Relaxed crystal structures

Pb3SnTe4 (Pm-3m), relaxed in HSEsol:
{"group": "Pm-3m", "cell": {"a": 6.404}, "sites": [["Pb", "3c", 0, 0.5, 0.5], ["Sn", "1a", 0, 0, 0], ["Te", "1b", 0.5, 0.5, 0.5], ["Te", "3d", 0.5, 0, 0]]}

Pb3SnTe4 (R3m), no spin, relaxed in HSEsol:
{"group": "R3m", "cell": {"a": 9.058, "c": 11.167}, "sites": [["Pb", "9b", 0.1658, 0.8342, 0], ["Sn", "3a", 0, 0, 0.6556], ["Te", "3a", 0, 0, 0.1763], ["Te", "9b", 0.1631, 0.8369, 0.5104]]}

AgPb11Sn4Te16 (P1), relaxed in HSEsol:
{"group": "P1", "cell": {"a": 11.083, "b": 10.993, "c": 11.017, "alpha": 109.56, "beta": 109.33, "gamma": 109.68}, "sites": [["Ag", "1a", 0.5275, 0.255, 0.2593], ["Pb", "1a", 0.2534, 0.7528, 0], ["Pb", "1a", 0.2553, 0.0004, 0.7528], ["Pb", "1a", 0.006, 0.2503, 0.7548], ["Pb", "1a", 0.7502, 0.7468, 0.4972], ["Pb", "1a", 0.7509, 0.0006, 0.2486], ["Pb", "1a", 0.0053, 0.7546, 0.2501], ["Pb", "1a", 0.75, 0.2498, 0.0006], ["Pb", "1a", 0.7512, 0.4975, 0.7459], ["Pb", "1a", 0.5009, 0.7473, 0.7471], ["Pb", "1a", 0.2531, 0.25, 0.4976], ["Pb", "1a", 0.2546, 0.4977, 0.2501], ["Sn", "1a", 0.0212, 0.0049, 0.0069], ["Sn", "1a", 0.5173, 0.0055, 0.5025], ["Sn", "1a", 0.5181, 0.5013, 0.0074], ["Sn", "1a", 0.0127, 0.5008, 0.5014], ["Te", "1a", 0.4952, 0.0072, 0.0065], ["Te", "1a", -0.005, 0.7515, 0.7506], ["Te", "1a", 0.2497, 0.2471, 0.0049], ["Te", "1a", 0.2512, 0.007, 0.2452], ["Te", "1a", -0.0047, -0.0006, 0.4977], ["Te", "1a", 0.4948, 0.7512, 0.2503], ["Te", "1a", 0.7396, 0.2474, 0.4946], ["Te", "1a", 0.741, -0.0003, 0.7444], ["Te", "1a", -0.0058, 0.4994, -0.0016], ["Te", "1a", 0.4949, 0.2514, 0.7505], ["Te", "1a", 0.7422, 0.7458, -0.0012], ["Te", "1a", 0.7371, 0.4935, 0.2462], ["Te", "1a", 0.4958, 0.4907, 0.4893], ["Te", "1a", -0.0052, 0.2511, 0.2501], ["Te", "1a", 0.2429, 0.7467, 0.499], ["Te", "1a", 0.2421, 0.4993, 0.7436]]}

Pb11BeSn4Te16 (P1), relaxed in HSEsol:
{"group": "P1", "cell": {"a": 11.209, "b": 11.081, "c": 11.035, "alpha": 109.2, "beta": 109.7, "gamma": 109.95}, "sites": [["Be", "1a", 0.6285, 0.2523, 0.2508], ["Pb", "1a", 0.2577, 0.7532, 0.0066], ["Pb", "1a", 0.2542, 0.0015, 0.7534], ["Pb", "1a", 0.0149, 0.2474, 0.7565], ["Pb", "1a", 0.7518, 0.7421, 0.5016], ["Pb", "1a", 0.7539, -0.0092, 0.2484], ["Pb", "1a", 0.0165, 0.7555, 0.2506], ["Pb", "1a", 0.7568, 0.2482, -0.0054], ["Pb", "1a", 0.7485, 0.4966, 0.7425], ["Pb", "1a", 0.5092, 0.7419, 0.7451], ["Pb", "1a", 0.2525, 0.2469, 0.4989], ["Pb", "1a", 0.25, 0.4953, 0.2482], ["Sn", "1a", 0.0034, -0.0152, 0.0032], ["Sn", "1a", 0.5022, -0.0142, 0.4962], ["Sn", "1a", 0.496, 0.4767, -0.0013], ["Sn", "1a", 0.0128, 0.4932, 0.505], ["Te", "1a", 0.5069, 0.0258, 0.0247], ["Te", "1a", -0.0003, 0.7535, 0.755], ["Te", "1a", 0.2477, 0.25, -0.0001], ["Te", "1a", 0.2446, 0.0005, 0.2475], ["Te", "1a", -0.0005, -0.0041, 0.5001], ["Te", "1a", 0.4993, 0.7523, 0.2539], ["Te", "1a", 0.7378, 0.2536, 0.4773], ["Te", "1a", 0.7455, 0, 0.7422], ["Te", "1a", -0.0003, 0.5013, -0.0047], ["Te", "1a", 0.4981, 0.2527, 0.753], ["Te", "1a", 0.7513, 0.7467, -0.0002], ["Te", "1a", 0.7284, 0.4772, 0.2467], ["Te", "1a", 0.496, 0.5005, 0.5], ["Te", "1a", -0.0017, 0.2534, 0.2534], ["Te", "1a", 0.2572, 0.7571, 0.5043], ["Te", "1a", 0.2496, 0.5041, 0.751]]}

AgPb11Sn4Te16 (I4/mmm), relaxed in PBEsol:
{"group": "I4/mmm", "cell": {"a": 12.72, "c": 12.721}, "sites": [["Ag", "2a", 0, 0, 0], ["Pb", "2b", 0, 0, 0.5], ["Pb", "4c", 0, 0.5, 0], ["Pb", "16n", 0, 0.2487, 0.2489], ["Sn", "8h", 0.2482, 0.2482, 0], ["Te", "4d", 0, 0.5, 0.25], ["Te", "4e", 0, 0, 0.2391], ["Te", "8f", 0.25, 0.25, 0.25], ["Te", "8i", 0.2398, 0, 0], ["Te", "8j", 0.2499, 0.5, 0]]}

Pb11HgSn4Te16 (Cm), relaxed in HSEsol:
{"group": "Cm", "cell": {"a": 12.817, "b": 18.052, "c": 11.081, "beta": 124.66}, "sites": [["Pb", "2a", 0, 0, 0], ["Pb", "4b", 0.1086, 0.3747, 0.7454], ["Pb", "4b", 0.112, 0.1237, 0.7466], ["Pb", "4b", 0.2444, 0.244, 0.5113], ["Pb", "4b", 0.3588, 0.1242, 0.2446], ["Pb", "4b", 0.3632, 0.3731, 0.2471], ["Hg", "2a", 0.5702, 0, 0.0834], ["Sn", "2a", 0.2461, 0, 0.5096], ["Sn", "2a", 0.7456, 0, 0.5094], ["Sn", "4b", 0.4929, 0.2499, 0.0012], ["Te", "2a", 0.2337, 0, 0.9872], ["Te", "2a", 0.4729, 0, 0.4872], ["Te", "2a", 0.7276, 0, 0.9837], ["Te", "2a", 0.9724, 0, 0.4862], ["Te", "4b", 0.0992, 0.3702, 0.2351], ["Te", "4b", 0.1003, 0.1288, 0.2337], ["Te", "4b", 0.2227, 0.2499, 0.9866], ["Te", "4b", 0.351, 0.3775, 0.7357], ["Te", "4b", 0.3546, 0.1193, 0.7419], ["Te", "4b", 0.4776, 0.2496, 0.4865]]}

Pb11CuSn4Te16 (P1), relaxed in HSEsol:
{"group": "P1", "cell": {"a": 11.197, "b": 11, "c": 11.062, "alpha": 109.4, "beta": 109.67, "gamma": 109.92}, "sites": [["Cu", "1a", 0.6264, 0.2501, 0.2511], ["Pb", "1a", 0.2615, 0.7542, 0.0019], ["Pb", "1a", 0.2631, 0.0023, 0.7551], ["Pb", "1a", 0.0153, 0.2501, 0.7552], ["Pb", "1a", 0.7568, 0.745, 0.4977], ["Pb", "1a", 0.7596, -0.0018, 0.2491], ["Pb", "1a", 0.0149, 0.7554, 0.25], ["Pb", "1a", 0.7585, 0.2496, -0.0013], ["Pb", "1a", 0.757, 0.4979, 0.744], ["Pb", "1a", 0.5101, 0.7456, 0.7454], ["Pb", "1a", 0.2596, 0.25, 0.4973], ["Pb", "1a", 0.2606, 0.498, 0.2507], ["Sn", "1a", 0.0272, 0.003, 0.0058], ["Sn", "1a", 0.522, 0.003, 0.4967], ["Sn", "1a", 0.5228, 0.4962, 0.0055], ["Sn", "1a", 0.0235, 0.5019, 0.5023], ["Te", "1a", 0.4994, 0.0071, 0.0075], ["Te", "1a", -0.0001, 0.7533, 0.7531], ["Te", "1a", 0.2474, 0.2469, 0.0013], ["Te", "1a", 0.2489, 0.0018, 0.2456], ["Te", "1a", -0.0009, -0.0018, 0.4991], ["Te", "1a", 0.4994, 0.7521, 0.2521], ["Te", "1a", 0.7424, 0.2489, 0.4925], ["Te", "1a", 0.7442, 0.0016, 0.7416], ["Te", "1a", -0.0027, 0.4992, -0.0027], ["Te", "1a", 0.4994, 0.2526, 0.7524], ["Te", "1a", 0.7449, 0.7424, 0.0005], ["Te", "1a", 0.7412, 0.4925, 0.2479], ["Te", "1a", 0.4988, 0.4992, 0.4982], ["Te", "1a", -0.0001, 0.2525, 0.2524], ["Te", "1a", 0.25, 0.7499, 0.5026], ["Te", "1a", 0.2488, 0.502, 0.7464]]}

Pb11ZnSn4Te16 (Cm), relaxed in HSEsol:
{"group": "Cm", "cell": {"a": 12.829, "b": 18.005, "c": 11.059, "beta": 124.5}, "sites": [["Pb", "2a", 0, 0, 0], ["Pb", "4b", 0.1106, 0.3746, 0.7462], ["Pb", "4b", 0.1136, 0.1243, 0.745], ["Pb", "4b", 0.2457, 0.2452, 0.5084], ["Pb", "4b", 0.3617, 0.1229, 0.2432], ["Pb", "4b", 0.3673, 0.3725, 0.2471], ["Zn", "2a", 0.5906, 0, 0.1007], ["Sn", "2a", 0.2474, 0, 0.5075], ["Sn", "2a", 0.7483, 0, 0.5107], ["Sn", "4b", 0.4956, 0.2483, 0.9999], ["Te", "2a", 0.2313, 0, 0.9869], ["Te", "2a", 0.476, 0, 0.4888], ["Te", "2a", 0.7219, 0, 0.9889], ["Te", "2a", 0.9746, 0, 0.4873], ["Te", "4b", 0.1, 0.377, 0.2287], ["Te", "4b", 0.1039, 0.1293, 0.2344], ["Te", "4b", 0.226, 0.2498, 0.9879], ["Te", "4b", 0.3538, 0.3768, 0.7387], ["Te", "4b", 0.3545, 0.1212, 0.7382], ["Te", "4b", 0.4807, 0.2487, 0.4879]]}
